Relaxed surfaces of Mn11Sn8 (Pnma)

Miller indices refer to the conventional cell with roughly a = 14.3 Å, b = 5.5 Å, c = 17.2 Å. A slab's termination, or an adsorbate's site, needn't be the most stable one. Unless it was free, the lattice is the bulk crystal's, which may come from another functional.

A (001) slab (44 Mn and 32 Sn atoms, net moment 145 μB), relaxed in RPBE:
76
Lattice="5.5587 0 0 0 13.9602 0 0 0 32.1802" pbc="T T F"
Sn 4.169 0.55 7.009
Mn 4.169 3.969 7.381
Sn 1.39 8.334 7.849
Sn 1.39 4.253 7.973
Mn 1.39 13.539 8.197
Mn 4.169 8.76 8.773
Mn 2.806 1.999 8.888
Mn 5.532 1.999 8.888
Mn 0.002 6.41 9.304
Mn 2.778 6.41 9.304
Sn 0.007 11.14 9.422
Sn 2.773 11.14 9.422
Mn 4.169 13.619 9.666
Sn 4.169 4.124 10.115
Sn 1.39 0.633 10.744
Mn 1.39 8.814 10.741
Mn 1.39 3.417 11.023
Mn 4.169 1.789 11.36
Sn 4.169 7.842 11.353
Sn 1.39 6.085 11.779
Mn 1.39 12.041 11.832
Mn 4.169 10.481 12.195
Sn 4.169 13.242 12.514
Mn 4.169 5.224 12.624
Sn 1.39 9.853 13.285
Mn 1.39 0.287 13.433
Sn 2.784 2.785 13.592
Sn 5.554 2.785 13.592
Mn 2.793 7.499 13.784
Mn 5.545 7.499 13.784
Mn 1.39 5.054 14.279
Mn 0.039 12.001 14.501
Mn 2.74 12.001 14.501
Mn 4.169 0.694 15.005
Sn 4.169 9.611 15.105
Sn 4.169 5.533 15.306
Sn 1.39 0.076 16.03
Mn 1.39 2.926 16.097
Mn 1.39 9.906 16.083
Sn 1.39 7.056 16.15
Sn 4.169 12.513 16.875
Sn 4.169 2.631 17.076
Mn 4.169 7.674 17.175
Mn 0.039 5.021 17.679
Mn 2.74 5.021 17.679
Mn 1.39 12.034 17.901
Mn 2.793 0.519 18.396
Mn 5.545 0.519 18.396
Sn 2.784 9.765 18.588
Sn 5.554 9.765 18.588
Mn 1.39 7.267 18.748
Sn 1.39 2.873 18.895
Mn 4.169 12.204 19.556
Sn 4.169 6.262 19.666
Mn 4.169 3.501 19.986
Mn 1.39 5.06 20.348
Sn 1.39 13.065 20.401
Sn 4.169 0.862 20.828
Mn 4.169 8.769 20.82
Mn 1.39 10.397 21.157
Mn 1.39 1.833 21.439
Sn 1.39 7.613 21.436
Sn 4.169 11.105 22.066
Mn 4.169 6.639 22.514
Sn 0.007 4.16 22.758
Sn 2.773 4.16 22.758
Mn 0.002 13.39 22.876
Mn 2.778 13.39 22.876
Mn 2.806 8.979 23.292
Mn 5.532 8.979 23.292
Mn 4.169 1.78 23.407
Mn 1.39 6.559 23.983
Sn 1.39 11.233 24.207
Sn 1.39 1.354 24.331
Mn 4.169 10.949 24.8
Sn 4.169 7.53 25.172

A (001) slab with S added as an adsorbate (44 Mn, 1 S and 32 Sn atoms, net moment 144.4 μB), relaxed in RPBE with the first 62 atoms held:
77
Lattice="5.5587 0 0 0 13.9602 0 0 0 32.1802" pbc="T T F"
Sn 4.169 0.55 5.759
Mn 4.169 3.969 6.131
Sn 1.39 8.334 6.599
Sn 1.39 4.253 6.723
Mn 1.39 13.539 6.947
Mn 4.169 8.76 7.523
Mn 2.806 1.999 7.638
Mn 5.532 1.999 7.638
Mn 0.002 6.41 8.054
Mn 2.778 6.41 8.054
Sn 0.007 11.14 8.172
Sn 2.773 11.14 8.172
Mn 4.169 13.619 8.416
Sn 4.169 4.124 8.865
Sn 1.39 0.633 9.494
Mn 1.39 8.814 9.491
Mn 1.39 3.417 9.773
Mn 4.169 1.789 10.11
Sn 4.169 7.842 10.103
Sn 1.39 6.085 10.529
Mn 1.39 12.041 10.582
Mn 4.169 10.481 10.945
Sn 4.169 13.242 11.264
Mn 4.169 5.224 11.374
Sn 1.39 9.853 12.035
Mn 1.39 0.287 12.183
Sn 2.784 2.785 12.342
Sn 5.554 2.785 12.342
Mn 2.793 7.499 12.534
Mn 5.545 7.499 12.534
Mn 1.39 5.054 13.029
Mn 0.039 12.001 13.251
Mn 2.74 12.001 13.251
Mn 4.169 0.694 13.755
Sn 4.169 9.611 13.855
Sn 4.169 5.533 14.056
Sn 1.39 0.076 14.78
Mn 1.39 2.926 14.847
Mn 1.39 9.906 14.833
Sn 1.39 7.056 14.9
Sn 4.169 12.513 15.625
Sn 4.169 2.631 15.826
Mn 4.169 7.674 15.925
Mn 0.039 5.021 16.429
Mn 2.74 5.021 16.429
Mn 1.39 12.034 16.651
Mn 2.793 0.519 17.146
Mn 5.545 0.519 17.146
Sn 2.784 9.765 17.338
Sn 5.554 9.765 17.338
Mn 1.39 7.267 17.498
Sn 1.39 2.873 17.645
Mn 4.169 12.204 18.306
Sn 4.169 6.262 18.416
Mn 4.169 3.501 18.736
Mn 1.39 5.06 19.098
Sn 1.39 13.065 19.151
Sn 4.169 0.862 19.578
Mn 4.169 8.769 19.57
Mn 1.39 10.397 19.907
Mn 1.39 1.833 20.189
Sn 1.39 7.613 20.186
Sn 4.19 11.109 20.758
Sn 2.818 4.123 21.29
Mn 4.195 6.632 21.27
Mn 0.072 13.427 21.62
Mn 2.797 13.403 21.606
Mn 2.841 9.005 22.049
Mn 5.539 9.022 22.048
Mn 4.224 1.803 22.124
Sn 0.035 4.249 22.254
Mn 1.447 6.66 22.788
Sn 1.419 11.232 22.863
Sn 1.487 1.516 23.121
Mn 4.197 11.361 23.438
S 4.212 13.718 23.509
Sn 4.211 7.568 23.928

A (001) slab (44 Mn and 32 Sn atoms, net moment 145.6 μB), relaxed in RPBE with the first 62 atoms held:
76
Lattice="5.5587 0 0 0 13.9602 0 0 0 32.1802" pbc="T T F"
Sn 4.169 0.55 5.759
Mn 4.169 3.969 6.131
Sn 1.39 8.334 6.599
Sn 1.39 4.253 6.723
Mn 1.39 13.539 6.947
Mn 4.169 8.76 7.523
Mn 2.806 1.999 7.638
Mn 5.532 1.999 7.638
Mn 0.002 6.41 8.054
Mn 2.778 6.41 8.054
Sn 0.007 11.14 8.172
Sn 2.773 11.14 8.172
Mn 4.169 13.619 8.416
Sn 4.169 4.124 8.865
Sn 1.39 0.633 9.494
Mn 1.39 8.814 9.491
Mn 1.39 3.417 9.773
Mn 4.169 1.789 10.11
Sn 4.169 7.842 10.103
Sn 1.39 6.085 10.529
Mn 1.39 12.041 10.582
Mn 4.169 10.481 10.945
Sn 4.169 13.242 11.264
Mn 4.169 5.224 11.374
Sn 1.39 9.853 12.035
Mn 1.39 0.287 12.183
Sn 2.784 2.785 12.342
Sn 5.554 2.785 12.342
Mn 2.793 7.499 12.534
Mn 5.545 7.499 12.534
Mn 1.39 5.054 13.029
Mn 0.039 12.001 13.251
Mn 2.74 12.001 13.251
Mn 4.169 0.694 13.755
Sn 4.169 9.611 13.855
Sn 4.169 5.533 14.056
Sn 1.39 0.076 14.78
Mn 1.39 2.926 14.847
Mn 1.39 9.906 14.833
Sn 1.39 7.056 14.9
Sn 4.169 12.513 15.625
Sn 4.169 2.631 15.826
Mn 4.169 7.674 15.925
Mn 0.039 5.021 16.429
Mn 2.74 5.021 16.429
Mn 1.39 12.034 16.651
Mn 2.793 0.519 17.146
Mn 5.545 0.519 17.146
Sn 2.784 9.765 17.338
Sn 5.554 9.765 17.338
Mn 1.39 7.267 17.498
Sn 1.39 2.873 17.645
Mn 4.169 12.204 18.306
Sn 4.169 6.262 18.416
Mn 4.169 3.501 18.736
Mn 1.39 5.06 19.098
Sn 1.39 13.065 19.151
Sn 4.169 0.862 19.578
Mn 4.169 8.769 19.57
Mn 1.39 10.397 19.907
Mn 1.39 1.833 20.189
Sn 1.39 7.613 20.186
Sn 4.183 11.112 20.816
Sn 2.844 4.132 21.281
Mn 4.21 6.638 21.286
Mn 0.026 13.401 21.616
Mn 2.804 13.396 21.613
Mn 2.825 8.988 22.033
Mn 5.558 9.003 22.036
Mn 4.221 1.796 22.149
Sn 0.073 4.225 22.274
Mn 1.459 6.656 22.795
Sn 1.414 11.248 22.952
Sn 1.436 1.34 23.08
Mn 4.193 10.945 23.553
Sn 4.205 7.588 23.94
